Relaxed surfaces of Hg11Te12 (P-42m)

Miller indices refer to the conventional cell with roughly a = 6.5 Å, c = 19.3 Å. A slab's termination, or an adsorbate's site, needn't be the most stable one. Unless it was free, the lattice is the bulk crystal's, which may come from another functional.

A (103) slab (33 Hg and 36 Te atoms), relaxed in r2SCAN+rVV10 with the first 23 atoms held:
69
Lattice="6.3927 0 0 0 27.1638 0 0 0 26.198" pbc="T T F"
Hg 0 22.424 11.657
Hg 0 26.992 11.698
Te 4.997 20.02 11.802
Te 4.746 24.745 11.782
Te 4.83 2.215 11.871
Hg 0 4.555 11.896
Te 4.83 6.895 11.922
Te 4.746 11.529 12.01
Te 4.997 16.254 11.991
Hg 0 9.282 12.095
Hg 0 13.85 12.136
Te 1.396 18.048 13.78
Hg 3.196 20.168 13.921
Te 1.647 22.557 13.978
Te 1.562 0.009 14.084
Hg 3.196 24.903 14.128
Hg 3.196 2.298 14.16
Te 1.562 4.588 14.236
Hg 3.196 6.857 14.192
Hg 3.196 15.88 14.16
Te 1.647 9.204 14.343
Hg 3.196 11.593 14.399
Te 1.396 13.712 14.541
Te 4.65 2.523 6.973
Te 4.749 7.016 7.047
Te 5.036 24.664 7.046
Te 4.963 16.138 7.137
Te 4.864 11.668 7.158
Hg 5.75 0.077 7.462
Te 5.654 21.052 7.663
Hg 6.067 4.727 7.907
Hg 6.045 9.291 7.96
Hg 6.203 18.399 8.119
Hg 6.222 13.875 8.2
Te 1.22 22.448 9.054
Hg 3.571 25.225 9.249
Te 1.586 0.03 9.393
Hg 3.355 2.245 9.46
Hg 3.376 6.951 9.472
Hg 3.33 11.513 9.463
Hg 3.574 16.276 9.516
Te 1.75 4.617 9.687
Te 1.704 9.228 9.796
Te 1.891 13.874 10.025
Hg 3.006 20.557 10.008
Te 1.599 18.08 10.189
Hg 0.103 17.951 16.237
Te 4.744 20.271 16.298
Te 4.888 24.863 16.342
Te 4.873 2.291 16.419
Te 4.946 15.57 16.361
Hg 0.126 22.479 16.356
Te 4.814 6.83 16.51
Te 5.022 11.709 16.526
Hg 6.257 9.235 16.61
Hg 0.17 27.155 16.572
Hg 0.163 4.57 16.725
Te 1.447 13.714 17.336
Hg 2.944 16.614 17.727
Hg 2.748 11.049 17.84
Hg 2.661 20.462 18.062
Hg 2.781 24.899 18.092
Hg 2.806 2.299 18.228
Hg 2.699 6.903 18.285
Te 1.201 18.214 18.904
Te 1.316 22.704 18.905
Te 1.483 0.007 19.029
Te 1.327 9.154 19.111
Te 1.495 4.557 19.161

A (110) slab (33 Hg and 36 Te atoms), relaxed in r2SCAN+rVV10 with the first 34 atoms held:
69
Lattice="9.0407 0 0 0 19.2372 0 0 0 27.6038" pbc="T T F"
Te 0 1.267 11.433
Hg 2.26 2.867 11.719
Hg 6.781 2.867 11.719
Te 0 7.944 11.668
Hg 2.26 9.619 11.719
Hg 6.781 9.619 11.719
Te 4.52 14.638 11.65
Hg 2.26 16.37 11.719
Hg 6.781 16.37 11.719
Te 4.52 7.944 11.77
Te 0 14.638 11.787
Te 4.52 1.267 12.004
Hg 0 0 13.979
Te 2.192 4.599 13.979
Te 6.849 4.599 13.979
Hg 4.52 6.131 13.979
Hg 0 6.368 13.979
Te 2.311 11.293 13.979
Te 6.73 11.293 13.979
Hg 0 12.87 13.979
Hg 4.52 13.106 13.979
Te 2.546 17.971 13.979
Te 6.495 17.971 13.979
Te 4.52 1.267 15.953
Hg 2.26 2.867 16.239
Hg 6.781 2.867 16.239
Te 4.52 7.944 16.188
Hg 2.26 9.619 16.239
Hg 6.781 9.619 16.239
Te 0 14.638 16.171
Hg 2.26 16.37 16.239
Hg 6.781 16.37 16.239
Te 0 7.944 16.29
Te 4.52 14.638 16.308
Te 0 1.513 6.382
Te 4.52 8.084 6.697
Te 0 14.328 6.845
Te 4.52 14.329 6.846
Te 0 7.817 6.861
Hg 2.186 9.309 7.68
Hg 6.854 9.309 7.68
Hg 1.58 3.065 7.83
Hg 7.46 3.065 7.83
Hg 2.299 15.709 7.754
Hg 6.742 15.709 7.754
Hg 4.52 6.932 9.163
Hg 0 6.385 9.281
Hg 4.52 13.022 9.314
Te 1.943 17.907 9.334
Te 7.097 17.907 9.334
Hg 0 13.244 9.375
Te 2.216 11.35 9.502
Te 6.825 11.35 9.502
Te 2.419 4.861 9.591
Te 6.622 4.861 9.591
Hg 4.52 18.642 9.865
Te 0 1.259 16.47
Hg 0 5.698 17.931
Hg 4.52 5.744 17.864
Hg 4.52 12.384 17.909
Hg 0 12.459 17.86
Hg 4.52 18.904 18.085
Te 2.28 4.371 18.685
Te 6.761 4.371 18.685
Te 2.236 11.052 18.689
Te 6.805 11.052 18.689
Te 0 18.811 18.777
Te 2.419 17.264 18.976
Te 6.622 17.264 18.976

A (001) slab (44 Hg and 48 Te atoms), relaxed in r2SCAN+rVV10:
92
Lattice="6.3927 0 0 0 12.7854 0 0 0 52.7343" pbc="T T F"
Hg 3.196 9.589 8.325
Te 5.37 1.002 8.474
Te 1.022 5.391 8.474
Te 5.415 7.39 8.5
Te 0.978 11.788 8.5
Hg 0 3.196 10.048
Hg 3.22 0.027 10.105
Hg 3.173 6.366 10.105
Hg 0 9.589 10.149
Te 1.834 1.852 11.794
Te 4.558 4.541 11.794
Te 1.848 8.227 11.836
Te 4.545 10.951 11.836
Hg 6.39 0.015 12.619
Hg 0.002 6.378 12.619
Hg 3.196 3.196 14.169
Hg 3.196 9.589 14.231
Te 5.006 1.388 15.034
Te 1.387 5.005 15.034
Te 5.014 7.77 15.038
Te 1.378 11.408 15.038
Hg 3.194 0.004 16.728
Hg 0 3.196 16.725
Hg 3.198 6.389 16.728
Hg 0 9.589 16.731
Te 1.602 1.606 18.412
Te 4.79 4.787 18.412
Te 1.605 7.994 18.41
Te 4.788 11.184 18.41
Hg 0 0 20.122
Hg 3.196 3.196 20.086
Hg 0 6.393 20.122
Hg 3.196 9.589 20.082
Te 4.779 1.613 21.763
Te 1.613 4.78 21.763
Te 4.779 8.007 21.762
Te 1.613 11.171 21.762
Hg 3.196 -0.001 23.491
Hg 0 3.196 23.49
Hg 3.197 6.394 23.491
Hg 0 9.589 23.491
Te 1.399 1.399 25.1
Te 4.994 4.994 25.1
Te 1.399 7.791 25.1
Te 4.994 11.387 25.1
Hg 3.196 3.196 26.367
Hg 3.196 9.589 26.368
Te 4.994 1.399 27.634
Te 1.399 4.994 27.634
Te 4.994 7.791 27.634
Te 1.399 11.387 27.634
Hg 3.196 0.001 29.243
Hg 0 3.196 29.243
Hg 3.197 6.392 29.243
Hg 0 9.589 29.244
Te 1.613 1.614 30.972
Te 4.779 4.779 30.972
Te 1.613 8.005 30.971
Te 4.779 11.173 30.971
Hg 0 0 32.612
Hg 0 6.393 32.612
Hg 3.196 9.589 32.649
Hg 3.196 3.196 32.652
Te 4.788 1.602 34.324
Te 1.605 4.791 34.324
Te 4.79 7.999 34.322
Te 1.602 11.179 34.322
Hg 0 3.196 36.004
Hg 3.198 6.396 36.006
Hg 0 9.589 36.01
Hg 3.194 12.782 36.006
Te 1.378 1.377 37.696
Te 5.014 5.015 37.696
Te 1.387 7.78 37.701
Te 5.006 11.398 37.701
Hg 3.196 3.196 38.503
Hg 3.196 9.589 38.566
Hg 0.002 6.408 40.115
Hg 6.39 12.77 40.115
Te 4.545 1.834 40.898
Te 1.848 4.559 40.898
Te 4.558 8.245 40.941
Te 1.834 10.933 40.941
Hg 0 3.196 42.586
Hg 3.173 6.419 42.63
Hg 3.22 12.759 42.63
Hg 0 9.589 42.686
Te 0.978 0.997 44.234
Te 5.415 5.396 44.234
Te 1.022 7.395 44.261
Te 5.37 11.783 44.261
Hg 3.196 3.196 44.409

A (214) slab (55 Hg and 60 Te atoms), relaxed in r2SCAN+rVV10 with the first 42 atoms held:
115
Lattice="14.2946 0 0 5.7178 22.3795 0 0 0 26.3514" pbc="T T F"
Hg 4.288 8.035 11.053
Te 6.704 9.535 11.097
Hg 14.295 19.225 11.053
Hg 7.147 4.84 11.289
Te 9.201 6.719 11.319
Te 4.955 17.411 11.28
Te 12.085 2.975 11.541
Hg 17.153 15.496 11.606
Hg 10.006 1.1 11.849
Te 7.84 13.847 11.83
Hg 5.718 11.96 12.045
Te 13.67 7.173 12.081
Te 6.416 21.785 12.081
Te 10.45 10.173 12.171
Hg 18.583 19.955 12.281
Hg 11.436 5.57 12.518
Te 9.34 18.158 12.537
Hg 7.147 16.43 12.714
Te 2.209 3.727 12.807
Te 12.172 14.512 12.947
Hg 14.295 2.034 12.957
Te 5.019 0.086 13.227
Hg 10.006 12.691 13.274
Hg 12.865 9.496 13.51
Hg 8.577 20.685 13.51
Te 15.28 10.996 13.555
Hg 15.724 6.3 13.747
Te 13.532 18.872 13.738
Te 3.483 8.18 13.776
Te 6.368 4.435 13.999
Hg 11.436 16.957 14.064
Hg 4.288 2.561 14.306
Te 16.417 15.308 14.288
Te 9.275 0.866 14.539
Te 7.952 8.634 14.539
Hg 14.295 13.421 14.502
Te 4.732 11.634 14.628
Hg 12.865 21.416 14.739
Hg 5.718 7.031 14.975
Te 17.916 19.619 14.994
Hg 15.724 17.891 15.171
Te 10.786 5.188 15.265
Te 18.057 18.651 6.818
Te 10.703 4.077 7.078
Te 6.551 15.216 7.27
Te 13.764 0.649 7.574
Te 6.96 6.924 7.579
Te 9.165 11.549 7.623
Te 11.771 8.246 7.962
Te 8.023 19.493 8.136
Te 14.959 4.797 8.283
Hg 17.898 20.956 8.319
Hg 16.341 17.471 8.405
Hg 7.597 9.51 8.51
Te 10.613 15.864 8.468
Hg 9.004 2.831 8.646
Hg 6.011 17.676 8.614
Te 3.563 1.359 8.712
Hg 9.772 6.182 8.692
Hg 12.739 2.902 8.79
Te 13.427 12.323 8.793
Hg 4.845 13.98 8.799
Te 14.029 7.321 9.125
Hg 8.551 14.025 9.054
Te 12.251 20.036 9.328
Hg 7.155 21.845 9.328
Te 5.182 5.835 9.424
Hg 11.051 10.994 9.626
Hg 10.009 18.296 9.747
Hg 16.518 9.616 9.951
Hg 2.443 3.409 10.075
Hg 12.33 14.594 10.134
Te 14.798 16.486 10.296
Hg 11.007 22.266 10.275
Te 3.33 12.87 10.631
Te 7.545 2.013 10.668
Te 16.464 20.995 10.746
Hg 14.509 11.678 11.109
Hg 8.612 3.482 15.25
Hg 4.583 14.252 15.414
Te 6.199 16.556 15.492
Te 14.063 1.137 15.759
Hg 12.537 3.277 15.752
Hg 7.184 11.076 15.808
Hg 8.056 14.719 15.928
Hg 17.204 22.187 15.852
Te 9.589 12.57 16.104
Te 11.939 9.708 16.206
Te 8.134 19.852 16.287
Te 14.679 5.621 16.384
Hg 2.92 0.008 16.828
Hg 9.523 8.316 16.754
Te 10.86 16.491 16.829
Hg 14.102 8.282 16.886
Te 16.431 9.801 17.015
Te 3.334 2.638 17.089
Hg 2.918 6.003 17.128
Hg 5.461 19.933 17.129
Hg 11.215 19.081 17.189
Te 13.697 13.191 17.278
Hg 13.584 15.927 17.473
Te 12.228 21.509 17.581
Hg 5.922 2.693 17.718
Hg 16.311 12.53 17.738
Te 5.401 6.527 17.901
Hg 4.611 9.197 18.018
Te 15.566 17.686 18.064
Hg 14.702 20.27 18.102
Te 8.517 2.789 18.225
Te 4.464 13.5 18.464
Te 6.179 11.321 18.697
Te 16.682 22.178 18.703
Hg 8.602 5.407 18.779
Te 8.932 7.912 19.4
Te 18.759 20.606 19.545

A (111) slab (33 Hg and 36 Te atoms), relaxed in r2SCAN+rVV10 with the first 23 atoms held:
69
Lattice="9.0407 0 0 4.5203 19.7611 0 0 0 26.4916" pbc="T T F"
Te 4.52 6.194 11.53
Te 9.041 6.17 11.629
Te 6.495 16.46 11.673
Te 11.587 16.46 11.673
Hg 2.26 7.813 11.963
Hg 6.781 7.813 11.963
Hg 9.041 17.693 11.963
Te 2.329 2.409 13.015
Te 6.712 2.409 13.015
Te 9.041 12.714 13.045
Te 4.52 12.683 13.178
Hg 9.041 3.9 13.366
Hg 4.52 4.131 13.42
Hg 6.781 14.385 13.507
Hg 11.301 14.385 13.507
Te 4.52 18.475 14.175
Te 2.209 8.926 14.546
Te 6.831 8.926 14.546
Te 9.041 18.344 14.731
Hg 2.26 0.206 14.819
Hg 6.781 0.206 14.819
Hg 4.52 10.46 14.907
Hg 9.041 10.691 14.961
Te 4.52 7.316 6.922
Te 9.041 7.345 6.957
Te 7.067 17.562 7.511
Te 11.014 17.562 7.511
Hg 2.278 8.411 8.083
Hg 6.763 8.411 8.083
Te 2.262 3.66 8.174
Te 6.778 3.66 8.174
Te 9.041 13.633 8.363
Te 4.52 13.717 8.357
Hg 4.52 18.315 8.432
Hg 4.52 5.207 8.845
Hg 9.041 5.266 8.888
Te 9.041 18.891 8.982
Hg 6.837 15.014 9.358
Hg 11.244 15.014 9.358
Hg 1.763 2.016 10.212
Hg 7.277 2.016 10.212
Te 2.303 10.069 10.275
Te 6.738 10.069 10.275
Hg 9.041 11.743 10.357
Hg 4.52 11.923 10.424
Te 4.52 19.719 10.791
Te 9.041 5.189 15.898
Te 4.52 5.276 16.019
Te 7.083 15.407 16.149
Te 10.998 15.407 16.149
Hg 4.52 16.658 16.272
Hg 2.21 6.889 16.475
Hg 6.831 6.889 16.475
Hg 4.52 2.772 17.14
Hg 9.041 2.752 17.114
Hg 6.393 13.027 17.125
Hg 11.689 13.027 17.125
Te 2.259 1.24 17.532
Te 6.782 1.24 17.532
Te 9.041 11.755 17.599
Te 4.52 11.161 17.753
Hg 9.041 9.288 18.615
Hg 4.52 8.344 19.019
Te 4.52 17.179 19.094
Te 2.006 7.445 19.246
Te 7.035 7.445 19.246
Hg 6.852 18.562 19.299
Hg 11.23 18.562 19.299
Te 9.041 18.517 20.817

A (101) slab (22 Hg and 24 Te atoms), relaxed in r2SCAN+rVV10 with the first 19 atoms held:
46
Lattice="6.3927 0 0 0 20.2715 0 0 0 28.5008" pbc="T T F"
Te 1.647 0.852 12.159
Hg 0 6.104 12.271
Te 1.647 11.356 12.383
Te 4.997 14.597 13.197
Hg 3.196 18.961 13.175
Te 4.83 3.999 13.294
Hg 3.196 9.189 13.296
Te 1.396 17.001 13.995
Hg 0 1.786 14.204
Te 1.562 7.178 14.35
Hg 0 12.511 14.4
Hg 3.196 5.096 15.304
Te 4.746 10.378 15.325
Hg 3.196 15.232 15.304
Te 4.746 20.085 15.284
Hg 0 17.953 16.209
Te 1.562 3.014 16.259
Hg 0 8.406 16.404
Te 1.396 13.462 16.613
Te 5.371 16.951 7.437
Te 0.906 18.815 7.917
Te 4.76 12.304 9.016
Hg 6.064 14.721 9.052
Te 5.379 2.874 9.257
Hg 2.951 17.525 9.391
Te 1.043 4.621 9.96
Hg 5.889 0.364 10.294
Hg 5.928 10.473 10.801
Te 1.642 15.473 10.804
Te 4.637 8.063 11.128
Hg 3.418 13.323 11.239
Te 4.996 18.216 11.219
Hg 3.074 3.142 11.299
Hg 2.636 11.055 16.979
Hg 3.117 0.879 17.327
Te 4.818 6.135 17.357
Te 5 15.802 17.469
Hg 3.155 17.558 18.169
Hg 6.288 3.889 18.356
Te 1.225 19.35 18.458
Te 1.329 9.345 18.703
Hg 2.643 6.947 18.819
Te 4.944 1.647 19.452
Hg 3.096 3.384 20.141
Te 1.262 5.217 20.571
Hg 4.815 18.498 20.645

A (101) slab (33 Hg and 36 Te atoms), relaxed in r2SCAN+rVV10 with the first 19 atoms held:
69
Lattice="6.3927 0 0 0 20.2715 0 0 0 34.5674" pbc="T T F"
Hg 3.196 5.096 15.304
Te 4.746 10.378 15.325
Hg 3.196 15.232 15.304
Te 4.746 20.085 15.284
Hg 0 17.953 16.209
Te 1.562 3.014 16.259
Hg 0 8.406 16.404
Te 1.396 13.462 16.613
Hg 3.196 1.003 17.312
Te 4.83 6.193 17.315
Hg 3.196 11.503 17.433
Te 4.997 15.866 17.412
Te 1.647 19.107 18.225
Hg 0 4.088 18.338
Te 1.647 9.34 18.45
Hg 3.196 16.945 19.242
Te 4.997 12.581 19.263
Te 4.83 1.983 19.36
Hg 3.196 7.173 19.363
Te 5.545 16.883 7.608
Te 0.928 18.933 7.862
Te 5.43 3.043 9.232
Te 4.595 12.739 9.217
Hg 2.961 18.124 9.459
Hg 6.025 15.034 9.727
Te 1.14 4.745 9.884
Hg 5.954 0.655 10.435
Hg 5.758 10.697 10.681
Te 4.611 8.15 10.869
Te 1.934 15.718 11.127
Te 5.051 18.455 11.188
Hg 3.071 3.352 11.383
Hg 3.234 13.022 11.737
Hg 0.03 6.334 12.04
Te 1.794 0.961 12.182
Te 1.522 11.021 12.431
Te 4.989 14.535 13.241
Hg 3.244 18.945 13.249
Te 4.887 4.166 13.29
Hg 3.518 8.906 13.293
Te 1.411 16.908 13.648
Hg 6.369 1.852 14.132
Te 1.538 7.149 14.28
Hg 0.11 12.491 14.377
Te 1.448 14.981 20.145
Hg 6.359 20.041 20.331
Te 1.513 5.201 20.461
Hg 0.082 10.607 20.524
Hg 3.139 3.104 21.293
Te 4.876 8.294 21.355
Hg 3.262 13.113 21.385
Te 4.764 18.016 21.366
Te 1.622 0.958 22.34
Hg 0.182 15.973 22.4
Hg 0.003 6.328 22.669
Te 1.495 11.409 22.774
Hg 2.783 8.982 22.984
Te 4.822 4.045 23.394
Hg 3.202 19.116 23.419
Te 5.078 13.803 23.554
Hg 3.251 15.557 24.284
Hg 6.348 1.846 24.432
Te 1.32 17.352 24.632
Te 1.457 7.365 24.817
Hg 2.704 4.931 24.899
Te 5 19.896 25.558
Hg 3.143 1.365 26.223
Te 1.302 3.198 26.633
Hg 4.907 16.455 26.774

A (215) slab (55 Hg and 60 Te atoms), relaxed in r2SCAN+rVV10 with the first 44 atoms held:
115
Lattice="14.2946 0 0 0 23.9667 0 0 0 25.842" pbc="T T F"
Te 13.645 1.863 10.928
Te 12.421 9.17 10.927
Hg 10.006 7.673 11.036
Hg 10.006 19.657 11.036
Te 13.558 13.535 11.213
Hg 11.436 0.194 11.251
Te 0.624 6.392 11.435
Te 0.763 17.895 11.474
Hg 12.865 4.519 11.599
Hg 11.436 11.68 11.621
Te 2.16 22.251 11.719
Hg 12.865 16.194 11.828
Te 1.873 9.915 11.929
Te 3.509 2.69 12.041
Te 5.093 6.921 12.148
Hg 0 20.509 12.183
Te 3.595 14.31 12.257
Hg 1.429 0.857 12.539
Te 4.955 18.729 12.596
Hg 2.859 5.372 12.746
Hg 1.429 12.532 12.768
Te 6.416 23.161 12.944
Hg 2.859 16.857 13.116
Te 7.927 3.568 13.223
Te 6.704 10.875 13.222
Hg 4.288 9.378 13.331
Hg 4.288 21.362 13.331
Hg 5.718 1.9 13.545
Te 7.84 15.24 13.508
Te 9.201 8.097 13.73
Te 9.34 19.601 13.769
Hg 7.147 6.224 13.894
Hg 5.718 13.385 13.915
Te 10.737 23.956 14.014
Hg 7.147 17.9 14.122
Te 10.45 11.62 14.224
Te 12.085 4.395 14.336
Te 13.67 8.626 14.442
Hg 8.577 22.214 14.478
Te 12.172 16.015 14.551
Hg 10.006 2.562 14.834
Te 13.532 20.434 14.891
Hg 11.436 7.077 15.041
Hg 10.006 14.238 15.063
Te 13.824 18.657 6.896
Te 0.983 22.948 7.162
Te 0.965 10.661 7.441
Te 2.349 3.356 7.567
Te 12.8 6.172 7.728
Te 2.117 15.108 7.777
Te 3.745 19.459 8.121
Hg 13.649 21.056 8.277
Hg 13.559 8.798 8.442
Te 5.292 23.783 8.411
Hg 0.649 1.273 8.54
Te 5.191 11.846 8.513
Hg 12.059 17.641 8.537
Hg 0.564 13.046 8.807
Hg 1.702 17.687 8.753
Hg 3.111 22.029 8.935
Te 6.503 16.032 8.952
Hg 1.023 5.134 9.076
Te 9.606 0.08 9.167
Te 7.928 8.735 9.33
Te 7.981 20.245 9.25
Hg 4.02 1.988 9.38
Te 5.72 7.195 9.407
Hg 4.276 14.426 9.423
Te 10.968 5.287 9.619
Hg 3.013 10.682 9.597
Hg 8.486 2.387 9.66
Te 9.488 12.525 9.731
Hg 5.789 18.586 9.842
Hg 7.133 22.679 10.239
Hg 7.007 11.377 10.541
Te 10.489 16.858 10.501
Te 7.254 4.527 10.625
Te 12.195 21.392 10.617
Hg 8.165 14.731 10.712
Hg 0.326 3.927 15.115
Te 0.429 1.033 15.218
Hg 0.248 15.065 15.467
Hg 11.354 18.567 15.458
Te 2.742 5.007 15.613
Hg 1.55 7.493 15.593
Te 1.059 12.516 15.562
Hg 12.82 11.219 15.693
Hg 1.679 19.446 15.805
Hg 12.692 22.913 15.861
Hg 2.972 1.063 15.99
Te 3.287 9.704 16.001
Te 2.373 16.858 15.967
Te 3.173 21.799 16.026
Te 5.574 1.251 16.455
Te 5.982 6.37 16.545
Te 4.884 13.302 16.693
Hg 5.201 15.954 16.736
Hg 5.7 21.631 16.805
Hg 6.614 3.769 16.857
Te 6.511 18.286 16.977
Hg 5.64 9.681 17.205
Hg 8.43 7.433 17.289
Hg 7.512 12.899 17.384
Te 8.302 21.752 17.399
Te 9.277 3.025 17.53
Hg 9.137 0.348 17.672
Hg 8.744 16.874 17.652
Te 10.918 6.469 17.877
Te 9.755 14.356 17.921
Te 8.038 10.157 18.212
Hg 11.639 9.005 18.251
Te 11.283 18.206 18.258
Hg 11.342 20.834 18.448
Te 12.26 11.515 18.455
Te 11.914 23.43 18.487

A (102) slab (44 Hg and 48 Te atoms), relaxed in r2SCAN+rVV10 with the first 34 atoms held:
92
Lattice="12.7854 0 0 0 23.0984 0 0 0 24.9082" pbc="T T F"
Te 4.83 3.942 10.688
Te 11.223 3.942 10.688
Hg 0 1.568 10.985
Hg 6.393 1.568 10.985
Te 1.396 15.739 11.052
Te 7.789 15.739 11.052
Hg 3.196 13.633 11.329
Hg 9.589 13.633 11.329
Te 4.746 22.479 11.509
Te 11.139 22.479 11.509
Te 1.647 11.28 11.741
Te 8.039 11.28 11.741
Hg 0 20.179 11.841
Hg 6.393 20.179 11.841
Hg 3.196 8.949 12.053
Hg 9.589 8.949 12.053
Te 1.562 6.732 12.542
Te 7.955 6.732 12.542
Te 4.997 17.849 12.454
Te 11.389 17.849 12.454
Hg 3.196 4.472 12.916
Hg 9.589 4.472 12.916
Te 1.562 2.213 13.29
Te 7.955 2.213 13.29
Te 4.997 14.194 13.377
Te 11.389 14.194 13.377
Hg 3.196 23.094 13.778
Hg 9.589 23.094 13.778
Hg 0 11.864 13.991
Hg 6.393 11.864 13.991
Te 1.647 20.763 14.09
Te 8.039 20.763 14.09
Te 4.746 9.564 14.323
Te 11.139 9.564 14.323
Te 1.756 10.55 7.178
Te 8.329 10.88 7.351
Te 5.409 20.38 7.746
Te 1.415 5.653 7.814
Te 7.846 5.967 7.754
Te 4.561 17.835 7.862
Hg 2.532 8.162 8.146
Hg 9.046 8.417 8.196
Te 11.815 18.037 8.152
Te 7.721 1.452 8.498
Te 1.489 1.018 8.574
Te 4.23 12.818 8.684
Te 10.839 13.032 8.784
Hg 9.089 3.851 8.947
Hg 2.687 3.507 8.977
Hg 3.406 22.164 9.039
Hg 12.336 15.311 9.059
Hg 6.401 11.066 9.348
Hg 0.137 11.215 9.301
Te 0.998 19.715 9.258
Hg 6.086 14.591 9.358
Te 7.762 20.017 9.362
Hg 9.027 22.504 9.724
Te 4.825 8.602 9.815
Te 11.314 8.678 9.875
Hg 6.374 6.333 10.125
Hg 12.757 6.337 10.121
Hg 9.855 17.418 10.167
Hg 3.094 17.817 10.32
Hg 9.729 18.325 14.634
Hg 3.368 18.389 14.643
Te 1.328 16.509 14.665
Hg 6.353 7.33 14.795
Hg 12.732 7.312 14.777
Te 8.1 16.053 14.84
Hg 2.764 14.131 14.987
Hg 12.456 1.727 15.117
Hg 6.033 1.835 15.107
Te 11.434 4.689 15.129
Te 4.999 4.743 15.153
Hg 9.927 13.801 15.746
Hg 12.304 20.82 15.805
Hg 5.908 21.046 15.779
Hg 2.579 9.938 16.031
Hg 9.008 9.848 16.065
Hg 6.363 17.409 16.235
Te 10.799 0.13 16.378
Te 4.375 0.251 16.396
Hg 9.531 6.007 16.382
Hg 3.097 6.084 16.393
Te 7.738 12.201 16.468
Te 1.298 12.342 16.518
Hg 12.315 16.558 16.78
Te 10.913 18.918 17.163
Te 4.527 19.075 17.19
Te 7.711 7.646 17.316
Te 1.266 7.724 17.308
Te 11.689 14.183 17.906
